Relaxed crystal structures

BaNb2V2O10 (R-3m), relaxed in r2SCAN:
{"group": "R-3m", "cell": {"a": 5.458, "c": 27.808}, "sites": [["Ba", "3a", 0, 0, 0], ["Nb", "6c", 0, 0, 0.2936], ["V", "6c", 0, 0, 0.436], ["O", "3b", 0, 0, 0.5], ["O", "9e", 0.5, 0, 0], ["O", "18h", 0.1682, 0.3364, 0.0796]]}

BaTaNbO6 (P3), relaxed in r2SCAN:
{"group": "P3", "cell": {"a": 5.354, "c": 5.674}, "sites": [["Ba", "1a", 0, 0, 0], ["Nb", "1b", "1/3", "2/3", 0.4791], ["Ta", "1c", "2/3", "1/3", 0.5237], ["O", "3d", 0.0025, 0.3967, 0.6997], ["O", "3d", 0.9967, 0.6032, 0.3046]]}

BaNb2O6 (P-3c1), relaxed in r2SCAN:
{"group": "P-3c1", "cell": {"a": 5.355, "c": 11.346}, "sites": [["Ba", "2a", 0, 0, 0.25], ["Nb", "4d", "1/3", "2/3", 0.0164], ["O", "12g", 0.3958, 0.0036, 0.0989]]}

BaTaNbO6 (P3c1), relaxed in r2SCAN:
{"group": "P3c1", "cell": {"a": 5.35, "c": 11.353}, "sites": [["Ba", "2a", 0, 0, 0.25], ["Nb", "2b", "1/3", "2/3", 0.0104], ["Ta", "2c", "2/3", "1/3", 0.9883], ["O", "6d", 0.3959, 0.0033, 0.0976], ["O", "6d", 0.6042, 0.9975, 0.9003]]}

BaTaNbO6 (P-3), relaxed in PBEsol:
{"group": "P-3", "cell": {"a": 5.329, "c": 11.249}, "sites": [["Ba", "2c", 0, 0, 0.2497], ["Nb", "2d", "1/3", "2/3", 0.0155], ["Ta", "2d", "1/3", "2/3", 0.5012], ["O", "6g", 0.3941, 0.0041, 0.0996], ["O", "6g", 0.9995, 0.608, 0.5994]]}

BaTaNbO6 (Pmc21), relaxed in PBEsol:
{"group": "Pmc2_1", "cell": {"a": 3.9, "b": 6.058, "c": 10.42}, "sites": [["Ba", "2a", 0, 0.7508, 0], ["Nb", "2b", 0.5, 0.8022, 0.3515], ["Ta", "2b", 0.5, 0.6995, 0.6512], ["O", "2a", 0, 0.8427, 0.3506], ["O", "2a", 0, 0.6589, 0.653], ["O", "2b", 0.5, 0.862, 0.8073], ["O", "2b", 0.5, 0.6353, 0.1985], ["O", "2b", 0.5, 0.95, 0.5401], ["O", "2b", 0.5, 0.5545, 0.4649]]}

BaTaNbO6 (P-6), relaxed in PBEsol:
{"group": "P-6", "cell": {"a": 5.328, "c": 11.251}, "sites": [["Ba", "1a", 0, 0, 0], ["Ba", "1b", 0, 0, 0.5], ["Nb", "2h", "1/3", "2/3", 0.2597], ["Ta", "2i", "2/3", "1/3", 0.2407], ["O", "6l", 0.3938, 0.0028, 0.3496], ["O", "6l", 0.6066, 0.9973, 0.1507]]}

BaTaNbO6 (P63), relaxed in PBEsol:
{"group": "P6_3", "cell": {"a": 5.328, "c": 11.251}, "sites": [["Ba", "2a", 0, 0, 0], ["Nb", "2b", "1/3", "2/3", 0.2591], ["Ta", "2b", "1/3", "2/3", 0.7397], ["O", "6c", 0.3934, 0.0028, 0.3486], ["O", "6c", 0.6063, 0.9972, 0.1496]]}

BaTaNbO6 (Pmc21), relaxed in r2SCAN:
{"group": "Pmc2_1", "cell": {"a": 3.908, "b": 6.111, "c": 10.453}, "sites": [["Ba", "2a", 0, 0.7507, 0], ["Nb", "2b", 0.5, 0.7991, 0.3504], ["Ta", "2b", 0.5, 0.7026, 0.6518], ["O", "2a", 0, 0.8401, 0.3489], ["O", "2a", 0, 0.6621, 0.6537], ["O", "2b", 0.5, 0.8646, 0.8063], ["O", "2b", 0.5, 0.6318, 0.1989], ["O", "2b", 0.5, 0.9482, 0.5401], ["O", "2b", 0.5, 0.5567, 0.4649]]}

BaTaNbO6 (P2/m), relaxed in r2SCAN:
{"group": "P2/m", "cell": {"a": 6.11, "b": 3.908, "c": 10.454, "beta": 89.79}, "sites": [["Ba", "1a", 0, 0, 0], ["Ba", "1g", 0.5, 0, 0.5], ["Nb", "2n", 0.0473, 0.5, 0.3488], ["Ta", "2n", 0.5489, 0.5, 0.1502], ["O", "2m", 0.089, 0, 0.3472], ["O", "2m", 0.5889, 0, 0.1517], ["O", "2n", 0.1177, 0.5, 0.8036], ["O", "2n", 0.6151, 0.5, 0.696], ["O", "2n", 0.1953, 0.5, 0.5381], ["O", "2n", 0.6961, 0.5, 0.9627]]}

BaTaNbO6 (P4mm), relaxed in r2SCAN:
{"group": "P4mm", "cell": {"a": 3.949, "c": 8.292}, "sites": [["Ba", "1a", 0, 0, 0], ["Nb", "1b", 0.5, 0.5, 0.2791], ["Ta", "1b", 0.5, 0.5, 0.7427], ["O", "1b", 0.5, 0.5, -0.0205], ["O", "1b", 0.5, 0.5, 0.4956], ["O", "2c", 0.5, 0, 0.2364], ["O", "2c", 0.5, 0, 0.7475]]}
